Relaxed structures from a DFT study of an O vacancy near the interface of HfO2/SiO2 on Si0.75Ge0.25(001) strained to Si

They can include metastable forms and reference structures, such as a clean host or a free molecule. Learned potentials proposed many of the starting structures, and made any amorphous part.

A reaction's end (FGe22H5Hf33O129Si100), relaxed in r2SCAN:
290
Lattice="10.8885 0 0 0 10.8885 0 1.0626 -0.3853 38.1647" pbc="T T T"
O 2.846 2.791 0.078
O 8.314 8.161 0.122
Si 4.055 3.886 0.217
Si 9.482 9.294 0.193
Si 1.601 1.771 0.328
Si 2.006 7.083 0.291
Si 4.076 9.414 0.275
Si 7.212 7.003 0.397
Si 7.51 1.826 0.486
Si 9.151 3.597 0.481
Ge 2.837 0.082 1.539
Si 0.252 8.166 1.492
Si 8.525 0.077 1.631
Si 5.685 2.803 1.604
Si 3.079 5.532 1.633
Ge 5.595 8.205 1.625
Ge 8.313 5.417 1.73
Ge 0.074 2.78 1.762
Si 4.303 1.404 2.934
Ge 1.566 4.239 2.991
Si 9.819 6.82 2.956
Si 1.525 9.55 2.965
Ge 7.028 9.64 2.962
Si 6.922 4.122 3.129
Si 4.341 6.833 3.105
Si 9.772 1.321 3.172
Ge 8.414 8.191 4.341
Si 5.624 0.071 4.367
Si 8.351 2.745 4.422
Ge 2.941 2.766 4.352
Si 0.212 5.538 4.428
Si 2.918 8.23 4.362
Si 0.266 -0.015 4.465
Si 5.656 5.504 4.51
Si 6.983 1.399 5.75
Si 1.575 6.885 5.75
Si 1.596 1.399 5.797
Si 4.267 4.133 5.783
Si 9.742 4.129 5.77
Si 7.05 6.865 5.813
Si 4.293 9.579 5.759
Si 9.748 9.553 5.773
Ge 8.368 0.046 7.136
Ge 5.614 2.739 7.146
Si 0.218 2.768 7.149
Si 2.975 0.073 7.157
Ge 2.92 5.519 7.156
Si 8.408 5.499 7.159
Si 5.676 8.239 7.155
Ge 11.074 8.177 7.164
Si 9.75 1.414 8.529
Si 1.55 4.142 8.535
Ge 7.01 4.136 8.537
Si 4.35 6.852 8.527
Ge 1.579 9.598 8.531
Si 4.292 1.395 8.593
Si 9.71 6.835 8.583
Si 7.01 9.594 8.563
Si 11.054 0.041 9.902
Si 2.948 2.828 9.896
Si 5.651 5.491 9.936
Si 11.078 5.475 9.918
Ge 2.999 8.213 9.924
Si 8.359 8.236 9.929
Si 5.696 0.076 9.965
Ge 8.364 2.728 9.969
Si 1.56 1.433 11.14
Si 1.574 6.837 11.238
Si 4.324 4.135 11.348
Si 9.709 4.153 11.297
Si 7.001 6.863 11.269
Si 4.378 9.587 11.309
Si 9.698 9.595 11.336
Si 7.003 1.393 11.451
Ge 2.998 0.181 12.522
Ge 11.026 2.66 12.56
Si 2.909 5.519 12.626
Si 11.178 8.252 12.584
Ge 8.398 5.587 12.697
Si 8.32 -0.031 12.832
Si 5.692 2.84 12.83
Ge 5.647 8.139 12.755
Si 1.622 9.691 13.844
Ge 1.576 4.044 13.877
Si 9.931 6.931 14.018
Si 4.346 1.36 14.123
Si 9.694 1.378 14.106
Si 4.064 6.903 14.129
Si 6.984 4.349 14.205
Ge 7.038 9.414 14.35
Si 10.981 5.233 15.229
Si 0.493 0.213 15.307
Si 2.651 2.492 15.253
Si 8.659 3.105 15.329
Si 3.201 8.805 15.307
Si 5.075 10.373 15.397
Si 5.575 5.862 15.547
H 7.808 6.452 15.604
Si 8.447 7.806 15.578
O 1.557 1.376 15.744
O 9.831 4.172 15.798
F 5.915 7.283 16.304
H 0.848 5.826 16.354
O 8.062 2.343 16.646
O 3.007 3.309 16.608
O 11.158 10.245 16.7
H 5.301 -0.122 16.818
O 2.435 8.643 16.782
O 5.13 5.054 16.871
O 8.882 8.061 17.152
Si 1.249 9.346 17.659
Si 7.841 2.66 18.214
Si 2.535 3.343 18.151
O 10.007 5.887 18.177
O 1.017 3.938 18.256
O 6.392 3.365 18.366
Si 5.264 4.518 18.374
Si 9.777 7.478 18.381
O 11.212 8.223 18.367
O 2.631 1.851 18.73
O 9.193 3.445 18.688
Si 10.466 4.469 18.834
O 1.947 10.22 18.827
O 3.751 4.167 18.872
O 7.616 1.308 19.039
O 5.895 5.556 19.453
Si 2.03 0.706 19.679
O 9.01 7.724 19.815
O 11.407 1.206 20.036
O 6.663 10.002 20.139
Si 7.542 0.468 20.406
O 10.706 4.722 20.402
O 9.113 0.158 20.722
O 2.895 0.536 21.028
Si 6.371 5.153 20.961
Si 10.386 0.976 21.244
O 7.817 4.496 21.229
Si 9.189 7.96 21.412
Hf 5.987 8.745 21.471
O 5.271 4.119 21.595
O 7.019 1.203 21.743
O 6.375 6.619 21.674
O 3.239 5.72 21.83
O 10.355 8.918 21.794
Hf 9.696 4.421 22.004
O 4.135 8.191 22.048
O 10.033 2.374 22.067
O 7.842 8.531 22.231
O 2.83 3.107 22.32
Si 3.874 4.324 22.35
O 9.309 6.541 22.251
O 1.538 7.657 22.328
O 11.091 0.254 22.513
Si 3.002 7.146 22.54
O 5.393 10.234 22.723
Hf 3.119 1 22.937
O 11.278 4.778 23.313
Hf 0.694 9.2 23.308
Hf 7.571 6.601 23.502
O 2.589 9.917 23.453
Hf 6.565 0.827 23.652
O 4.88 1.916 23.72
O 1.588 1.788 23.918
O 3.833 4.554 24.011
O 6.458 4.969 23.981
Hf 10.432 1.509 24.131
O 8.399 1.945 24.143
O 8.848 4.829 24.116
O 3.34 7.167 24.213
O 5.87 7.58 24.204
Hf 1.835 3.801 24.341
Hf 4.437 9.163 24.286
O 11.455 7.796 24.838
Hf 10.421 6 24.898
O 8.724 7.42 24.95
O 10.629 10.57 24.901
O 6.215 10.128 25.032
Hf 5.028 5.886 25.145
O 3.706 0.306 25.22
Hf 7.49 3.568 25.172
O 10.986 3.044 25.426
O 1.371 5.449 25.632
O 6.567 1.646 25.678
Hf 4.528 2.167 25.863
O 2.708 2.984 26.069
O 5.577 3.978 26.096
Hf 2.152 7.286 26.177
O 3.709 8.744 26.189
O 6.69 6.245 26.481
O 3.753 5.99 26.672
O 8.595 9.74 26.676
O 9.78 5.965 26.771
Hf 6.815 -0.267 26.896
Hf 8.291 7.559 26.942
O 1.446 0.746 27.013
O 1.278 9.093 27.032
Hf 10.514 10.387 26.956
O 7.987 3.728 27.062
Hf 3.014 10.447 27.063
O 9.914 1.42 27.19
Hf 0.934 2.687 27.323
O 4.682 0.875 27.506
O 6.481 8.8 27.707
Hf 6.503 4.891 28.051
O 1.941 6.877 28.235
O 9.97 7.922 28.173
O 7.254 1.111 28.334
O 10.38 3.885 28.361
Hf 8.868 2.466 28.532
O 2.23 3.769 28.485
O 4.895 3.657 28.627
Hf 3.379 5.444 28.659
O 8.017 6.149 28.707
Hf 9.949 5.828 28.909
O 5.221 6.372 29.007
O 2.767 9.695 29.027
O 10.611 10.308 29.037
Hf 0.83 8.486 29.138
Hf 5.588 1.856 29.356
O 0.916 1.842 29.507
Hf 5.759 8.313 29.542
O 7.293 3.444 29.557
O 5.402 10.469 29.818
O 3.719 1.486 30.052
O 11.06 6.914 30.272
O 9.267 1.854 30.429
Hf 2.348 2.946 30.362
O 2.896 5.091 30.544
O 7.378 8.196 30.518
Hf 10.891 0.466 30.745
Hf 3.598 10.343 30.678
O 9.531 4.644 30.89
O 4.398 8.452 31.044
O 0.915 9.339 31.045
O 5.843 2.482 31.392
Hf 7.92 3.221 31.548
O 1.94 0.837 31.76
O 1.045 3.665 31.813
Si 10.567 4.484 32.111
Si 7.704 8.387 32.089
O 3.493 3.358 32.231
O 7.065 4.908 32.223
Hf 11.157 7.847 32.297
O 9.873 0.075 32.438
O 2.385 7.19 32.415
O 9.164 7.823 32.356
O 7.455 9.933 32.471
Hf 2.505 5.162 32.619
Si 4.826 2.58 32.668
O 7.797 1.687 32.786
O 11.225 5.792 32.779
O 6.491 7.571 32.9
O 3.204 9.818 32.857
O 4.257 1.096 33.041
Si 8.4 0.228 33.081
Si 2.743 0.456 33.148
O 4.716 5.923 33.096
Hf 4.047 7.931 33.111
O 9.742 3.569 33.209
Si 6.367 5.919 33.238
O 5.438 3.303 33.997
O 11.193 8.71 34.083
O 1.92 0.767 34.466
O 2.429 5.178 34.582
O 8.253 0.05 34.706
O 7.18 5.825 34.651
Si 9.968 3.422 34.87
O 3.409 7.593 34.97
O 11.497 2.873 35.203
O 8.776 2.496 35.411
O 9.631 4.903 35.41
O 9.254 7.461 35.389
O 3.48 2.536 35.476
Si 5.107 2.789 35.526
Si 10.752 8.131 35.515
Si 1.948 1.955 35.581
Si 8.483 6.052 35.607
Si 2.431 6.434 35.598
Si 7.795 1.228 35.712
O 6.182 1.554 35.667
O 11.813 6.966 35.881
O 5.444 3.792 36.771
O 10.813 9.213 36.758
O 1.855 1.274 37.047
O 2.845 5.869 37.069
O 7.872 5.984 37.111
O 8.12 0.771 37.218
H 5.791 9.603 37.234
H 10.715 3.649 37.33
O 4.024 7.931 37.962

A reaction's end (FGe22H5Hf33O129Si100), relaxed in r2SCAN:
290
Lattice="10.8885 0 0 0 10.8885 0 1.0626 -0.3853 38.1647" pbc="T T T"
O 2.832 2.782 0.086
O 8.299 8.151 0.125
Si 4.045 3.873 0.219
Si 9.471 9.28 0.192
Si 1.588 1.76 0.329
Si 1.993 7.069 0.292
Si 4.058 9.405 0.274
Si 7.197 6.991 0.393
Si 7.498 1.812 0.486
Si 9.136 3.584 0.481
Ge 2.82 0.071 1.541
Si 0.235 8.15 1.496
Si 8.512 0.063 1.633
Si 5.671 2.787 1.606
Si 3.068 5.521 1.636
Ge 5.579 8.195 1.619
Ge 8.296 5.404 1.728
Ge 0.059 2.769 1.761
Si 4.285 1.392 2.936
Ge 1.548 4.229 2.991
Si 9.796 6.806 2.958
Si 1.509 9.539 2.966
Ge 7.008 9.629 2.961
Si 6.907 4.11 3.13
Si 4.328 6.827 3.106
Si 9.757 1.312 3.173
Ge 8.387 8.176 4.343
Si 5.603 0.058 4.368
Si 8.335 2.733 4.424
Ge 2.92 2.754 4.352
Si 0.191 5.526 4.429
Si 2.901 8.22 4.365
Si 0.249 -0.025 4.466
Si 5.644 5.495 4.51
Si 6.962 1.389 5.747
Si 1.552 6.876 5.749
Si 1.576 1.39 5.803
Si 4.246 4.128 5.774
Si 9.722 4.118 5.777
Si 7.028 6.853 5.828
Si 9.725 9.54 5.763
Si 4.271 9.571 5.766
Ge 8.342 0.023 7.126
Ge 5.597 2.742 7.134
Ge 2.893 5.503 7.15
Si 2.952 0.066 7.166
Si 11.084 2.756 7.159
Si 8.4 5.494 7.174
Si 5.638 8.22 7.168
Ge 11.052 8.173 7.161
Si 9.717 1.388 8.518
Si 1.534 4.133 8.544
Ge 6.981 4.139 8.537
Si 4.29 6.842 8.542
Ge 1.545 9.593 8.537
Si 4.278 1.404 8.582
Si 9.714 6.828 8.599
Si 6.992 9.569 8.559
Si 11.014 0.028 9.911
Si 5.678 0.07 9.931
Ge 8.335 2.708 9.943
Si 2.934 2.824 9.903
Si 5.609 5.491 9.935
Si 11.097 5.483 9.948
Si 8.342 8.213 9.936
Ge 2.925 8.194 9.952
Si 1.533 1.426 11.129
Si 9.695 4.131 11.246
Si 6.958 6.856 11.271
Si 4.34 9.596 11.254
Si 6.979 1.373 11.423
Si 4.294 4.146 11.366
Si 1.543 6.837 11.365
Si 9.668 9.57 11.356
Ge 2.936 0.127 12.495
Ge 11.039 2.699 12.535
Ge 8.325 5.485 12.639
Si 2.986 5.57 12.737
Ge 5.638 8.227 12.709
Si 11.042 8.205 12.709
Si 8.303 -0.019 12.821
Si 5.648 2.785 12.79
Ge 1.539 4.115 13.888
Si 1.614 9.629 13.87
Si 9.736 1.364 14.045
Si 4.267 1.35 14.062
Si 9.648 6.856 14.082
Si 6.994 4.188 14.173
Si 4.269 6.958 14.219
Ge 6.972 9.491 14.357
Si 2.624 2.527 15.207
Si 10.884 5.257 15.23
Si 0.511 0.237 15.27
Si 8.699 3.009 15.321
Si 6.078 6.017 15.433
Si 3.203 8.798 15.371
Si 5.015 10.442 15.411
Si 7.982 7.621 15.598
O 1.545 1.42 15.746
O 9.812 4.127 15.812
H 0.762 5.889 16.325
O 3.119 3.315 16.544
O 8.167 2.231 16.662
O 11.092 10.311 16.661
H 5.276 -0.001 16.81
O 2.361 8.68 16.812
O 5.419 5.685 16.931
O 8.603 7.8 17.139
Si 1.15 9.412 17.645
Si 2.663 3.396 18.093
O 6.612 3.685 18.099
Si 7.946 2.749 18.178
O 1.161 4.024 18.243
Si 5.409 4.721 18.203
O 10.068 5.887 18.198
Si 9.659 7.447 18.34
O 11.021 8.32 18.275
O 9.348 3.428 18.643
O 3.929 4.277 18.678
O 2.751 1.933 18.751
Si 10.585 4.486 18.839
O 1.84 10.318 18.798
O 7.466 1.586 19.152
O 5.954 5.63 19.512
H 5.645 6.654 19.527
F 5.308 7.913 19.609
Si 2.069 0.787 19.668
O 8.924 7.697 19.789
O 0.606 1.383 20.069
O 6.71 10.187 20.178
Si 7.574 0.63 20.445
O 10.78 4.715 20.413
O 9.172 0.328 20.579
O 2.933 0.53 21
Si 6.42 5.102 21.086
Si 10.433 1.072 21.225
O 7.856 4.432 21.182
Hf 5.933 8.792 21.318
Si 9.129 7.968 21.383
O 5.266 4.069 21.558
O 6.365 6.57 21.741
O 7.132 1.295 21.839
O 3.306 5.744 21.818
O 10.311 8.912 21.76
Hf 9.747 4.468 22.018
O 10.069 2.427 22.107
O 9.265 6.551 22.226
O 4.184 8.219 22.216
O 7.769 8.533 22.168
O 2.832 3.11 22.294
Si 3.878 4.319 22.346
O 1.573 7.678 22.289
O 11.063 0.258 22.476
Si 3.022 7.146 22.572
O 5.287 10.35 22.691
Hf 3.177 0.967 22.926
O 11.315 4.818 23.315
Hf 0.68 9.197 23.274
Hf 7.562 6.647 23.544
O 2.554 9.935 23.466
Hf 6.55 0.83 23.673
O 4.889 1.967 23.744
O 1.617 1.77 23.899
O 3.841 4.547 23.999
O 6.48 4.968 23.963
Hf 10.45 1.499 24.127
O 8.869 4.846 24.117
O 8.43 1.951 24.195
O 3.324 7.125 24.24
Hf 1.848 3.779 24.337
O 5.877 7.564 24.289
Hf 4.464 9.158 24.252
O 11.476 7.782 24.809
Hf 10.438 5.997 24.922
O 10.636 10.549 24.882
O 8.755 7.44 24.97
O 6.261 10.096 24.995
O 3.749 0.3 25.21
Hf 7.516 3.567 25.171
Hf 5.036 5.862 25.156
O 11.006 3.042 25.413
O 6.572 1.624 25.692
O 1.38 5.434 25.655
Hf 4.538 2.163 25.875
O 2.718 2.983 26.068
O 5.595 3.967 26.086
Hf 2.167 7.279 26.167
O 3.711 8.74 26.167
O 6.724 6.21 26.485
O 3.77 5.981 26.683
O 8.607 9.732 26.691
O 9.783 5.95 26.788
Hf 10.528 10.381 26.941
Hf 6.821 10.606 26.879
O 1.46 0.738 26.992
Hf 8.299 7.55 26.961
O 1.278 9.076 27.025
Hf 3.026 10.432 27.045
O 7.998 3.705 27.068
O 9.933 1.414 27.179
Hf 0.944 2.679 27.319
O 4.691 0.848 27.51
O 6.483 8.783 27.701
Hf 6.516 4.87 28.059
O 1.96 6.872 28.239
O 9.972 7.901 28.191
O 7.267 1.081 28.332
O 10.388 3.866 28.365
Hf 8.877 2.442 28.529
O 2.24 3.756 28.487
O 4.908 3.626 28.614
Hf 3.385 5.435 28.661
O 8.023 6.128 28.726
Hf 9.954 5.807 28.921
O 5.232 6.351 29.011
O 2.777 9.684 29.013
O 10.624 10.296 29.027
Hf 0.839 8.47 29.131
Hf 5.598 1.827 29.355
O 0.928 1.824 29.504
Hf 5.762 8.299 29.538
O 7.302 3.416 29.559
O 5.407 10.452 29.826
O 3.728 1.469 30.055
O 11.075 6.895 30.276
O 9.278 1.835 30.429
Hf 2.357 2.93 30.362
O 2.909 5.072 30.549
O 7.382 8.187 30.513
Hf 10.899 0.449 30.738
Hf 3.596 10.325 30.672
O 9.537 4.626 30.895
O 4.396 8.432 31.039
O 0.929 9.323 31.039
O 5.85 2.462 31.394
Hf 7.927 3.2 31.547
O 1.947 0.821 31.76
O 1.052 3.649 31.813
Si 10.574 4.466 32.114
Si 7.71 8.37 32.084
O 3.498 3.338 32.234
O 7.07 4.887 32.221
O 9.17 7.804 32.348
Hf 11.164 7.83 32.291
O 9.882 0.053 32.434
O 2.389 7.173 32.417
O 7.462 9.913 32.476
Hf 2.511 5.144 32.619
Si 4.833 2.561 32.669
O 7.807 1.667 32.788
O 11.23 5.776 32.783
O 6.497 7.551 32.892
O 3.209 9.801 32.857
Si 8.41 0.208 33.08
Si 2.749 0.44 33.148
O 4.263 1.08 33.05
O 4.72 5.905 33.093
Hf 4.052 7.915 33.106
O 9.749 3.552 33.213
Si 6.371 5.9 33.232
O 5.441 3.288 34
O 11.195 8.693 34.08
O 1.923 0.751 34.465
O 2.435 5.16 34.584
O 7.183 5.809 34.647
O 8.262 0.033 34.707
Si 9.971 3.406 34.872
O 3.416 7.575 34.969
O 11.499 2.858 35.208
O 8.78 2.48 35.416
O 9.631 4.887 35.414
O 9.256 7.444 35.389
O 3.482 2.517 35.481
Si 5.109 2.772 35.526
Si 10.754 8.114 35.511
Si 1.949 1.938 35.579
Si 8.484 6.035 35.604
Si 2.435 6.418 35.596
Si 7.798 1.211 35.71
O 6.185 1.538 35.667
O 11.817 6.953 35.881
O 5.441 3.773 36.775
O 10.809 9.195 36.759
O 1.85 1.256 37.047
O 2.843 5.854 37.071
O 7.866 5.971 37.107
O 8.116 0.753 37.219
H 5.77 9.595 37.231
H 10.704 3.635 37.331
O 4.002 7.925 37.968

A reaction's end (FGe22H5Hf33O129Si100), relaxed in r2SCAN:
290
Lattice="10.8885 0 0 0 10.8885 0 1.0626 -0.3853 38.1647" pbc="T T T"
O 2.814 2.76 0.08
O 8.278 8.134 0.126
Si 4.022 3.853 0.226
Si 9.45 9.262 0.201
Si 1.566 1.741 0.325
Si 1.967 7.046 0.294
Si 4.033 9.382 0.278
Si 7.177 6.973 0.397
Si 7.475 1.794 0.486
Si 9.11 3.565 0.484
Ge 2.791 0.048 1.541
Si 0.208 8.123 1.5
Si 8.482 0.042 1.633
Si 5.644 2.76 1.606
Si 3.037 5.496 1.638
Ge 5.552 8.169 1.621
Ge 8.267 5.381 1.732
Ge 10.921 2.743 1.759
Si 4.255 1.367 2.936
Ge 1.518 4.203 2.992
Si 9.767 6.781 2.963
Si 1.481 9.512 2.966
Ge 6.98 9.606 2.961
Si 6.877 4.081 3.13
Si 4.298 6.799 3.106
Si 9.729 1.286 3.171
Ge 8.355 8.151 4.345
Si 5.57 0.029 4.367
Ge 2.888 2.726 4.352
Si 8.304 2.702 4.423
Si 0.159 5.496 4.43
Si 2.869 8.189 4.365
Si 5.607 5.46 4.508
Si 0.215 10.831 4.466
Si 6.93 1.356 5.746
Si 1.542 1.358 5.798
Si 4.211 4.096 5.779
Si 9.688 4.086 5.775
Si 1.52 6.844 5.75
Si 6.991 6.82 5.819
Si 4.24 9.538 5.762
Si 9.694 9.51 5.77
Ge 8.304 -0.01 7.132
Ge 5.564 2.706 7.135
Si 2.918 0.03 7.157
Si 11.046 2.72 7.155
Ge 2.852 5.467 7.156
Si 8.362 5.465 7.163
Ge 11.02 8.136 7.165
Si 5.599 8.178 7.162
Si 9.679 1.361 8.521
Si 1.487 4.094 8.546
Ge 6.944 4.117 8.527
Si 4.245 6.811 8.546
Ge 1.515 9.561 8.534
Si 4.243 1.359 8.575
Si 9.674 6.786 8.595
Si 6.958 9.513 8.551
Si 5.634 0.002 9.912
Si 10.977 -0.011 9.903
Ge 8.303 2.702 9.937
Si 2.891 2.775 9.89
Si 5.569 5.459 9.931
Si 8.31 8.166 9.94
Si 11.038 5.435 9.954
Ge 2.879 8.159 9.963
Si 1.491 1.382 11.124
Si 4.245 4.104 11.339
Si 9.645 4.103 11.293
Si 6.929 6.805 11.278
Si 4.307 9.546 11.273
Si 6.949 1.322 11.356
Si 1.467 6.804 11.357
Si 9.647 9.523 11.351
Ge 2.875 0.071 12.496
Ge 11.01 2.651 12.548
Si 5.582 2.678 12.709
Si 2.91 5.523 12.694
Ge 8.265 5.459 12.705
Ge 5.638 8.186 12.724
Si 8.298 -0.016 12.764
Si 10.972 8.148 12.751
Ge 1.476 4.099 13.896
Si 1.59 9.556 13.894
Si 4.192 1.326 14.039
Si 9.746 1.282 14.066
Si 6.937 3.983 14.107
Si 4.195 6.899 14.154
Si 9.533 6.873 14.186
Ge 6.973 9.564 14.296
Si 2.582 2.523 15.215
Si 10.808 5.241 15.231
Si 0.531 0.159 15.329
Si 8.683 2.917 15.323
Si 5.785 5.644 15.311
H 7.094 6.478 15.301
Si 3.245 8.759 15.351
Si 5.001 10.443 15.363
O 1.522 1.395 15.755
O 9.742 4.092 15.796
Si 8.044 7.996 15.842
H 0.724 5.823 16.326
O 3.097 3.304 16.546
O 8.189 2.147 16.678
H 5.253 -0.014 16.767
F 6.709 8.023 16.802
O 2.493 8.644 16.835
O 11.208 10.242 16.75
O 5.311 5.507 16.863
O 9.101 8.059 17.108
Si 1.323 9.376 17.712
O 6.546 3.573 18.04
Si 2.663 3.406 18.102
Si 7.912 2.711 18.171
O 1.135 3.986 18.231
O 10.11 5.905 18.215
Si 5.41 4.699 18.254
Si 9.889 7.498 18.406
O 11.312 8.265 18.474
O 9.294 3.452 18.639
O 3.901 4.281 18.714
O 2.773 1.95 18.771
Si 10.57 4.471 18.828
O 2.039 10.311 18.823
O 7.486 1.524 19.156
O 6.018 5.593 19.456
Si 2.139 0.791 19.687
O 9.06 7.736 19.811
O 0.633 1.303 20.053
O 6.729 10.073 20.15
Si 7.593 0.547 20.425
O 10.788 4.683 20.404
O 9.194 0.266 20.585
O 2.993 0.58 21.037
Si 6.429 5.184 20.971
Si 10.454 1.037 21.213
O 7.87 4.52 21.243
Si 9.232 7.984 21.406
Hf 6.039 8.795 21.463
O 5.314 4.153 21.583
O 6.419 6.651 21.684
O 7.143 1.197 21.826
O 3.283 5.751 21.822
O 10.387 8.958 21.78
Hf 9.753 4.453 22.003
O 4.189 8.221 22.046
O 10.071 2.406 22.073
O 7.886 8.559 22.225
O 2.884 3.135 22.325
Si 3.921 4.358 22.349
O 9.36 6.57 22.252
O 1.586 7.697 22.305
O 11.115 0.281 22.489
Si 3.048 7.179 22.528
O 5.441 10.263 22.736
Hf 3.183 1.03 22.953
O 11.326 4.811 23.314
Hf 0.735 9.23 23.292
O 2.63 9.948 23.449
Hf 7.612 6.627 23.503
Hf 6.617 0.837 23.703
O 4.939 1.946 23.743
O 1.629 1.811 23.905
O 3.874 4.591 24.007
O 6.501 4.995 23.98
Hf 10.472 1.532 24.115
O 8.892 4.854 24.119
O 8.445 1.973 24.178
O 3.377 7.197 24.205
O 5.912 7.602 24.214
Hf 1.88 3.823 24.34
Hf 4.476 9.181 24.284
O 11.497 7.818 24.821
Hf 10.46 6.025 24.899
O 10.665 10.591 24.887
O 8.762 7.444 24.954
Hf 5.069 5.91 25.146
O 6.249 10.135 25.057
O 3.746 0.331 25.221
Hf 7.535 3.595 25.177
O 11.027 3.064 25.418
O 1.409 5.47 25.635
O 6.611 1.659 25.712
Hf 4.571 2.187 25.884
O 2.748 3.004 26.064
O 5.617 4 26.091
Hf 2.187 7.308 26.172
O 3.743 8.765 26.188
O 6.728 6.257 26.485
O 3.788 6.013 26.669
O 8.629 9.757 26.685
O 9.815 5.981 26.772
Hf 6.846 -0.259 26.922
Hf 8.322 7.573 26.948
Hf 10.547 10.41 26.945
O 1.479 0.764 27.004
O 1.305 9.108 27.028
O 8.021 3.744 27.071
Hf 3.045 10.463 27.063
O 9.946 1.441 27.191
Hf 0.96 2.703 27.315
O 4.715 0.878 27.516
O 6.517 8.802 27.719
Hf 6.531 4.901 28.052
O 1.972 6.893 28.232
O 9.994 7.929 28.184
O 7.288 1.117 28.357
O 10.412 3.898 28.363
Hf 8.899 2.48 28.539
O 2.259 3.775 28.479
O 4.923 3.654 28.608
Hf 3.4 5.454 28.652
O 8.043 6.157 28.709
Hf 9.975 5.838 28.913
O 5.243 6.372 29.008
O 2.789 9.71 29.027
O 10.639 10.32 29.028
Hf 0.853 8.496 29.137
Hf 5.615 1.866 29.362
O 0.936 1.85 29.502
Hf 5.776 8.313 29.545
O 7.314 3.451 29.562
O 5.427 10.471 29.82
O 3.743 1.495 30.052
O 11.088 6.919 30.274
O 9.293 1.867 30.435
Hf 2.366 2.952 30.357
O 2.919 5.096 30.537
O 7.391 8.183 30.522
Hf 10.91 0.473 30.741
Hf 3.624 10.35 30.679
O 9.543 4.654 30.89
O 4.413 8.455 31.047
O 0.925 9.346 31.045
O 5.857 2.492 31.396
Hf 7.937 3.227 31.552
O 1.955 0.842 31.753
O 1.058 3.674 31.805
Si 10.579 4.489 32.109
Si 7.714 8.383 32.092
O 3.502 3.361 32.228
O 7.073 4.912 32.22
Hf 11.166 7.853 32.298
O 9.886 0.073 32.431
O 2.393 7.198 32.415
O 9.174 7.819 32.358
O 7.466 9.931 32.461
Hf 2.516 5.168 32.611
Si 4.835 2.585 32.669
O 7.809 1.685 32.78
O 11.235 5.797 32.78
O 6.5 7.572 32.906
O 3.215 9.821 32.857
O 4.266 1.1 33.038
Si 8.411 0.225 33.072
Si 2.751 0.46 33.143
O 4.72 5.925 33.087
Hf 4.053 7.934 33.117
O 9.75 3.57 33.203
Si 6.369 5.919 33.234
O 5.435 3.308 34.004
O 11.188 8.708 34.089
O 1.917 0.764 34.455
O 2.435 5.168 34.573
O 7.174 5.815 34.65
O 8.257 0.042 34.696
Si 9.965 3.415 34.866
O 3.411 7.579 34.972
O 11.493 2.868 35.202
O 8.773 2.486 35.404
O 9.626 4.894 35.409
O 9.247 7.448 35.391
O 3.474 2.522 35.476
Si 5.1 2.779 35.527
Si 10.745 8.117 35.516
Si 1.941 1.945 35.576
Si 8.476 6.039 35.607
Si 2.428 6.419 35.594
Si 7.791 1.218 35.701
O 6.178 1.544 35.655
O 11.81 6.953 35.871
O 5.427 3.768 36.785
O 10.796 9.187 36.77
O 1.834 1.253 37.037
O 2.824 5.839 37.065
O 7.854 5.96 37.105
O 8.105 0.752 37.206
H 5.746 9.571 37.235
H 10.671 3.614 37.331
O 3.976 7.903 37.971
